Relaxed structures: I-4 ZnAl2Te4(100) on Pm-3m BaSnO3(100)

1 cell of ZnAl2Te4(100) on 4 of BaSnO3(100), with [010] along [011]; the film is strained by −1.5% and −2.9% in the plane and +2.2% along its normal. The learned potential PET-MAD placed the film on the substrate, for up to three pairs of terminations. DFT then relaxed up to 6 Å on each side of the interface, with the rest of the substrate held and the rest of the film rigid, and the same atoms of each slab alone.

The interface (12 Al, 20 Ba, 60 O, 20 Sn, 24 Te and 6 Zn atoms), relaxed in r2SCAN+rVV10:
142
Lattice="4.1233 4.1233 0 -8.2465 8.2465 0 0 0 53.76" pbc="T T F"
O -0.001 2.059 6.826
Sn 2.06 2.06 6.845
O -2.059 4.122 6.826
O 2.064 4.122 6.826
O -4.124 6.182 6.826
Sn -2.063 6.184 6.845
O -0.001 6.182 6.826
Sn 2.06 6.184 6.845
O -6.182 8.245 6.826
O -2.059 8.245 6.826
O -4.124 10.306 6.826
Sn -2.063 10.307 6.845
Ba -0.002 4.12 8.817
Ba -4.125 8.243 8.817
Ba -0.002 8.243 8.817
Ba -4.125 12.366 8.817
O 2.062 2.061 8.871
O -2.062 6.184 8.871
O 2.062 6.184 8.871
O -2.062 10.307 8.871
O 0.001 2.061 10.927
O -2.059 4.122 10.928
O 2.064 4.122 10.928
O -4.122 6.184 10.927
Sn -2.061 6.183 10.933
O 0.001 6.184 10.927
Sn 2.062 6.183 10.933
O -6.183 8.245 10.928
O -2.059 8.245 10.928
Sn -6.184 10.306 10.933
O -4.123 10.308 10.927
Sn -2.061 10.306 10.933
Ba 0 0 12.987
O -2.062 2.062 12.987
O 2.062 2.062 12.987
Ba -4.123 4.123 12.987
Ba 0 4.123 12.987
O -6.185 6.185 12.987
O -2.062 6.185 12.987
Ba -4.123 8.246 12.987
Sn -2.062 2.062 15.049
O 0 2.062 15.049
Sn 2.062 2.062 15.049
O -2.062 4.123 15.049
O 2.062 4.123 15.049
Sn -6.185 6.185 15.049
O -4.123 6.185 15.049
Sn -2.062 6.185 15.049
O 0 6.185 15.049
O -6.185 8.246 15.049
O -2.062 8.246 15.049
O -4.123 10.308 15.049
Ba 0 0 17.111
O -2.062 2.062 17.111
O 2.062 2.062 17.111
Ba -4.123 4.123 17.111
Ba 0 4.123 17.111
O -6.185 6.185 17.111
O -2.062 6.185 17.111
Ba -4.123 8.246 17.111
Sn -2.062 2.062 19.172
O 0 2.062 19.172
Sn 2.062 2.062 19.172
O -2.062 4.123 19.172
O 2.062 4.123 19.172
Sn -6.185 6.185 19.172
O -4.123 6.185 19.172
Sn -2.062 6.185 19.172
O 0 6.185 19.172
O -6.185 8.246 19.172
O -2.062 8.246 19.172
O -4.123 10.308 19.172
O -2.061 2.066 21.225
Ba -4.123 4.125 21.215
Ba -0.003 4.125 21.212
O -6.186 6.187 21.233
O -2.067 6.192 21.232
Ba -4.121 8.244 21.218
O -6.18 10.298 21.227
Ba -4.123 12.368 21.213
O -0.003 2.057 23.272
Sn 2.058 2.059 23.294
O -2.058 4.122 23.274
O 2.058 4.121 23.254
Sn -6.185 6.186 23.311
O -4.123 6.185 23.285
Sn -2.059 6.186 23.31
O 0 6.182 23.266
Sn 2.061 6.181 23.298
O -6.193 8.246 23.296
O -2.054 8.251 23.296
O -4.122 10.296 23.293
Ba -4.085 4.096 25.225
Ba -0.008 4.119 25.226
Ba 4.081 4.118 25.232
Ba -4.112 8.219 25.245
O 2.047 2.118 25.322
O -2.051 6.178 25.341
O 2.051 6.177 25.33
O -6.175 6.215 25.358
Te -6.254 9.549 28.063
Te -1.965 9.489 28.124
Al -6.174 7.516 29.627
Zn 2.166 2.614 30.195
Al -2.069 8.083 30.223
Te 0.198 7.342 31.246
Te -0.124 3.242 31.295
Te -4.205 7.471 31.465
Te -3.941 11.359 31.509
Al 0.023 1.175 32.919
Zn -4.072 5.29 32.926
Al 0.029 5.304 32.918
Te -6.024 9.425 34.369
Te -2.169 9.415 34.387
Te -2.021 5.175 34.543
Te 2.096 5.442 34.52
Zn 2.091 3.25 35.992
Al -6.156 7.365 35.983
Al -2.024 7.359 35.992
Te 0.161 7.364 37.438
Te -0.108 3.23 37.456
Te -4.088 7.504 37.588
Te -4.083 11.359 37.612
Al 0.037 1.174 39.06
Zn -4.094 5.312 39.06
Al 0.029 5.304 39.052
Te -6.024 9.425 40.507
Te -2.169 9.415 40.525
Te -2.021 5.175 40.681
Te 2.096 5.442 40.657
Zn 2.094 3.231 42.124
Al -6.144 7.364 42.109
Al -2.021 7.368 42.132
Te -0.1 3.372 43.57
Te 0.166 7.243 43.556
Te -4.093 7.512 43.74
Te -4.063 11.316 43.781
Al -0.568 1.212 44.827
Zn -3.476 5.251 44.911
Al -0.032 5.332 45.436
Te 2.131 5.192 46.875
Te -2.059 5.436 46.959

The strained slab of I-4 ZnAl2Te4(100) alone (12 Al, 24 Te and 6 Zn atoms), relaxed in r2SCAN+rVV10:
42
Lattice="4.1233 4.1233 0 -8.2465 8.2465 0 0 0 32" pbc="T T F"
Te -1.91 9.389 6.647
Te -6.317 9.463 6.559
Al -6.188 7.437 8.073
Zn 2.166 2.641 8.598
Al -2.081 7.963 8.684
Te 0.195 7.336 9.735
Te -0.117 3.243 9.77
Te -4.228 7.483 9.945
Te -3.96 11.356 9.969
Al 0.021 1.172 11.386
Zn -4.079 5.298 11.402
Al 0.027 5.292 11.398
Te -6.028 9.426 12.843
Te -2.174 9.416 12.861
Te -2.025 5.175 13.017
Te 2.092 5.443 12.993
Zn 2.087 3.251 14.465
Al -6.16 7.366 14.457
Al -2.029 7.36 14.465
Te -0.112 3.231 15.93
Te 0.157 7.364 15.912
Te -4.093 7.505 16.062
Te -4.087 11.36 16.086
Al 0.033 1.175 17.534
Zn -4.098 5.312 17.534
Al 0.024 5.304 17.526
Te -6.028 9.426 18.98
Te -2.174 9.416 18.999
Te 2.092 5.443 19.131
Te -2.025 5.175 19.155
Zn 2.089 3.232 20.598
Al -6.148 7.365 20.583
Al -2.025 7.368 20.606
Te -0.104 3.373 22.044
Te 0.161 7.244 22.03
Te -4.098 7.513 22.214
Te -4.068 11.317 22.255
Al -0.572 1.213 23.301
Zn -3.48 5.252 23.385
Al -0.037 5.333 23.91
Te 2.126 5.192 25.348
Te -2.063 5.436 25.433

The interface (12 Al, 20 Ba, 60 O, 20 Sn, 24 Te and 6 Zn atoms), relaxed in r2SCAN+rVV10:
142
Lattice="4.1233 4.1233 0 -8.2465 8.2465 0 0 0 53.76" pbc="T T F"
O 2.059 2.06 6.788
O -2.065 6.183 6.788
O 2.059 6.183 6.788
O -2.065 10.307 6.788
Ba -4.122 4.122 6.912
Ba 0.001 4.122 6.912
Ba -8.245 8.245 6.912
Ba -4.122 8.245 6.912
O 0 2.06 8.848
Sn 2.06 2.059 8.827
O -2.061 4.122 8.848
O 2.062 4.122 8.848
O -4.123 6.183 8.848
Sn -2.063 6.183 8.827
O 0 6.183 8.848
Sn 2.061 6.183 8.827
O -6.184 8.245 8.848
O -2.061 8.245 8.848
O -4.123 10.306 8.848
Sn -2.063 10.306 8.827
O -2.063 2.062 10.898
O 2.061 2.062 10.898
Ba -0.003 4.12 10.926
Ba 4.121 4.12 10.926
O -6.186 6.185 10.898
O -2.063 6.185 10.898
Ba -4.126 8.244 10.926
Ba -0.002 8.244 10.926
Sn -2.062 2.062 12.961
O 0 2.062 12.961
Sn 2.062 2.062 12.961
O -2.062 4.123 12.961
O 2.062 4.123 12.961
Sn -6.185 6.185 12.961
O -4.123 6.185 12.961
Sn -2.062 6.185 12.961
O 0 6.185 12.961
O -6.185 8.246 12.961
O -2.062 8.246 12.961
O -4.123 10.308 12.961
Ba 0 0 15.022
O -2.062 2.062 15.022
O 2.062 2.062 15.022
Ba -4.123 4.123 15.022
Ba 0 4.123 15.022
O -6.185 6.185 15.022
O -2.062 6.185 15.022
Ba -4.123 8.246 15.022
Sn -2.062 2.062 17.084
O 0 2.062 17.084
Sn 2.062 2.062 17.084
O -2.062 4.123 17.084
O 2.062 4.123 17.084
Sn -6.185 6.185 17.084
O -4.123 6.185 17.084
Sn -2.062 6.185 17.084
O 0 6.185 17.084
O -6.185 8.246 17.084
O -2.062 8.246 17.084
O -4.123 10.308 17.084
Ba 0 0 19.146
O -2.062 2.062 19.146
O 2.062 2.062 19.146
Ba -4.123 4.123 19.146
Ba 0 4.123 19.146
O -6.185 6.185 19.146
O -2.062 6.185 19.146
Ba -4.123 8.246 19.146
Sn -2.063 2.063 21.197
O -0.006 2.067 21.184
Sn 2.055 2.063 21.195
O -2.063 4.126 21.212
O 2.059 4.125 21.202
Sn -6.186 6.185 21.205
O -4.121 6.183 21.206
Sn -2.061 6.187 21.203
O 0 6.185 21.207
O -6.188 8.246 21.202
O -2.062 8.247 21.207
O -4.127 10.31 21.215
O 2 2.07 23.244
O -2.053 2.059 23.258
Ba -4.125 4.135 23.313
Ba -0.005 4.128 23.299
Ba 4.12 4.119 23.292
O -6.174 6.188 23.267
O -2.044 6.188 23.27
Ba -4.124 8.243 23.305
O -4.153 10.306 25.175
Sn -2.059 2.062 25.274
O -0.009 2.065 25.338
Sn 2.044 2.064 25.256
O -2.065 4.122 25.315
O 2.065 4.123 25.316
O -4.126 6.19 25.264
Sn -2.04 6.188 25.294
O 0.015 6.191 25.316
O -2.077 8.249 25.327
O -6.195 8.26 25.31
Sn -2.067 10.312 25.3
Te -3.45 10.541 28.137
Te -3.322 6.331 28.204
Al -3.101 8.496 29.643
Zn -7.078 7.837 30.155
Al -3.097 4.911 30.257
Te -0.812 4.277 31.267
Te 2.982 4.313 31.307
Te -4.986 8.299 31.543
Te -1.133 8.513 31.484
Al -1.009 2.233 32.939
Al -5.14 10.499 32.934
Zn -0.997 6.342 32.956
Te -3.211 6.356 34.409
Te -2.942 10.489 34.39
Te 1.055 2.383 34.541
Te 1.061 6.238 34.564
Al -3.066 4.3 36.013
Zn -7.197 8.437 36.013
Al -3.075 8.429 36.004
Te -0.88 4.304 37.459
Te 2.974 4.294 37.477
Te -5.124 8.3 37.633
Te -1.007 8.568 37.61
Al -1.013 2.244 39.073
Zn -1.012 6.375 39.081
Al -5.128 10.484 39.081
Te -3.211 6.356 40.546
Te -2.942 10.489 40.528
Te 1.055 2.383 40.678
Te 1.061 6.238 40.702
Zn -7.195 8.418 42.145
Al -3.062 8.428 42.13
Al -3.063 4.308 42.153
Te -0.876 4.184 43.577
Te 2.982 4.436 43.591
Te -5.105 8.256 43.802
Te -1.012 8.575 43.761
Al -5.733 10.523 44.848
Zn -0.394 6.315 44.932
Al -1.074 2.273 45.457
Te 1.089 2.132 46.896
Te 1.023 6.499 46.981
